Relaxed surfaces of GeHg2Se4 (P-42m)

Miller indices refer to the conventional cell with roughly a = 6.0 Å, c = 5.4 Å. A slab's termination, or an adsorbate's site, needn't be the most stable one. Unless it was free, the lattice is the bulk crystal's, which may come from another functional.

A (001) slab (3 Ge, 6 Hg and 12 Se atoms), relaxed in r2SCAN+rVV10:
21
Lattice="5.9862 0 0 0 5.9862 0 0 0 30.1997" pbc="T T F"
Hg 0 2.993 8.141
Se 4.417 1.12 8.338
Se 1.569 4.866 8.338
Ge 0 0 9.7
Se 1.471 1.535 10.799
Se 4.515 4.451 10.799
Hg 2.993 0 12.358
Hg 0 2.993 12.479
Se 4.459 1.483 14.036
Se 1.527 4.504 14.036
Ge 0 0 15.1
Se 1.483 1.527 16.163
Se 4.504 4.459 16.163
Hg 2.993 0 17.721
Hg 0 2.993 17.842
Se 4.451 1.471 19.401
Se 1.535 4.515 19.401
Ge 0 0 20.5
Se 1.12 1.569 21.862
Se 4.866 4.417 21.862
Hg 2.993 0 22.059

A (001) slab (3 Ge, 6 Hg and 12 Se atoms), relaxed in r2SCAN+rVV10 with the first 10 atoms held:
21
Lattice="5.9862 0 0 0 5.9862 0 0 0 29.14" pbc="T T F"
Se 4.48 1.506 11.364
Se 1.506 4.48 11.364
Ge 0 0 12.423
Se 1.506 1.506 13.483
Se 4.48 4.48 13.483
Hg 2.993 0 15.1
Hg 0 2.993 15.1
Se 4.48 1.506 16.717
Se 1.506 4.48 16.717
Ge 0 0 17.776
Ge 0 0 6.836
Se 1.458 1.458 8.09
Se 4.528 4.528 8.09
Hg 2.993 0 9.75
Hg 0 2.993 9.75
Se 1.449 1.449 18.933
Se 4.538 4.538 18.933
Hg 2.993 0 20.56
Hg 0 2.993 20.56
Se 3.838 2.148 22.041
Se 2.148 3.838 22.041

A (100) slab (6 Ge, 12 Hg and 24 Se atoms), relaxed in r2SCAN+rVV10:
42
Lattice="8.0307 0 0 0.8938 7.9808 0 0 0 32.0987" pbc="T T F"
Hg 2.678 5.986 8.245
Se 6.369 0.062 8.424
Se 6.124 3.928 8.424
Se 1.919 0.406 8.576
Se 2.544 3.584 8.576
Ge 8.006 0.202 10.047
Ge 4.487 3.789 10.047
Hg 8.104 4.131 10.046
Hg 5.282 7.841 10.046
Se 4.809 5.668 11.498
Se 8.578 6.304 11.498
Se 0.427 1.952 11.598
Se 4.035 2.039 11.598
Hg 6.246 1.995 13.066
Hg 2.678 5.986 13.079
Se 1.846 0.219 14.544
Se 2.616 3.771 14.544
Se 6.272 4.209 14.541
Se 7.115 7.762 14.541
Ge 0.01 0.009 16.049
Ge 4.452 3.981 16.049
Hg 8.455 4.016 16.049
Hg 4.932 7.956 16.049
Se 0.423 1.81 17.554
Se 4.039 2.18 17.554
Se 4.881 5.765 17.558
Se 8.506 6.206 17.558
Hg 6.246 1.995 19.02
Hg 2.678 5.986 19.033
Se 1.987 0.207 20.501
Se 2.475 3.783 20.501
Se 6.168 4.148 20.6
Se 7.219 7.823 20.6
Ge 4.265 4.037 22.051
Hg 8.38 4.377 22.052
Hg 5.007 7.594 22.052
Ge 1.091 7.934 22.051
Se 0.617 1.862 23.522
Se 3.845 2.129 23.522
Se 4.585 5.648 23.675
Se 0.771 6.323 23.675
Hg 6.246 1.995 23.854

A (110) slab (4 Ge, 8 Hg and 16 Se atoms), relaxed in r2SCAN+rVV10:
28
Lattice="5.3532 0 0 0 8.4658 0 0 0 31.0992" pbc="T T F"
Se 0.841 4.264 6.968
Hg 2.689 2.917 7.78
Se 4.014 6.132 8.934
Se 4.424 1.968 9.245
Ge 5.35 4.27 9.203
Hg 2.833 6.357 11.21
Se 1.123 4.213 11.292
Se 1.08 8.388 11.305
Hg 2.678 2.051 11.382
Se 4.31 6.274 13.413
Ge 0.026 8.399 13.432
Se 4.323 2.071 13.452
Se 1.081 4.164 15.537
Hg 2.699 6.278 15.525
Hg 2.699 2.045 15.574
Se 1.081 8.397 15.563
Se 4.323 6.304 17.647
Se 4.31 2.041 17.687
Ge 0.026 4.166 17.668
Hg 2.678 6.284 19.718
Se 1.08 4.155 19.794
Se 1.123 8.446 19.808
Hg 2.833 2.124 19.889
Ge 5.35 0.037 21.896
Se 4.424 6.201 21.854
Se 4.014 1.899 22.166
Hg 2.689 7.15 23.319
Se 0.841 0.031 24.131

A (201) slab (4 Ge, 8 Hg and 16 Se atoms), relaxed in r2SCAN+rVV10 with the first 12 atoms held:
28
Lattice="5.9862 0 0 0 12.2663 0 0 0 25.6413" pbc="T T F"
Se 1.506 1.941 10.734
Se 4.48 8.084 10.717
Ge 0 6.424 11.514
Se 4.48 4.763 12.312
Se 1.506 10.906 12.295
Hg 0 2.627 12.821
Hg 2.993 8.76 12.821
Se 4.48 0.49 13.329
Se 1.506 6.613 13.346
Ge 0 11.096 14.127
Se 1.506 3.312 14.907
Se 4.48 9.436 14.924
Se 1.453 2.208 6.924
Hg 1.014 4.525 7.982
Se 4.5 3.47 8.204
Se 4.776 12.016 8.696
Ge 0.06 1.724 8.759
Se 1.57 6.349 9.687
Hg 3.069 4.001 10.264
Hg 5.69 10.511 10.466
Hg 5.539 7.039 15.027
Hg 2.857 0.928 15.375
Se 1.162 11.41 16.117
Se 4.282 5.231 16.275
Ge 5.93 3.615 16.657
Se 4.795 1.563 17.33
Hg 2.945 2.969 18.207
Se 0.973 4.342 18.66
